Relaxed point defects in GeNi3Mg2 (R-3m)

Each is one defect in a periodic cell, named by the atoms that it adds and removes. Nearby atoms may have rearranged, and its site needn't be the most stable one. Unless it was free, the lattice is the bulk crystal's, which may come from another functional.

One interstitial C atom (CGe8Mg16Ni24), relaxed in r2SCAN with the lattice free:
49
Lattice="-4.9799 2.8751 7.6271 -4.9799 -2.8751 -7.6272 0 -5.7503 7.6271" pbc="T T T"
C -4.995 -2.888 -4.929
Mg -4.995 -2.888 -2.871
Ni -3.754 -5.054 -1.907
Ni -2.498 -2.88 -1.907
Ni -6.25 -0.73 -1.907
Ni -3.739 -0.73 -1.907
Mg -4.995 -2.888 -0.263
Ge -2.512 -4.322 -0.01
Ge -4.995 -0.021 -0.01
Mg -4.995 -5.759 0.454
Mg -7.481 -1.453 0.455
Mg -2.509 -1.453 0.455
Ni -6.252 -3.614 1.937
Ni -3.737 -3.614 1.937
Ni -4.995 -1.436 1.937
Ni -6.237 0.711 1.892
Ni -3.753 0.711 1.892
Mg -4.995 -5.806 3.341
Mg -7.521 -1.43 3.341
Mg -2.468 -1.43 3.341
Ge -4.995 -2.888 3.81
Ge -7.463 1.437 3.81
Ge -2.527 1.437 3.81
Mg -7.481 -4.324 4.266
Mg -2.508 -4.324 4.266
Mg -4.995 -0.017 4.266
Ni -4.995 -4.326 5.707
Ni -6.24 -2.169 5.707
Ni -3.749 -2.169 5.707
Ni -1.256 -2.179 5.72
Ni -2.511 -0.005 5.72
Mg -7.45 -4.306 7.074
Mg -2.539 -4.306 7.074
Mg -4.995 -0.053 7.074
Ge -2.498 -1.447 7.617
Mg -4.995 -2.888 8.092
Ni -8.672 -5.012 9.374
Ni -1.317 -5.012 9.374
Ni -4.995 1.358 9.374
Ni -7.478 -2.889 9.519
Ni -2.511 -2.889 9.519
Ni -6.236 -0.738 9.519
Ni -3.753 -0.738 9.519
Mg -4.995 -2.888 10.923
Ge -4.995 -0.038 11.437
Ni -6.235 -3.604 13.302
Ni -3.755 -3.604 13.302
Ni -4.995 -1.457 13.302
Ge -4.995 -2.888 15.13
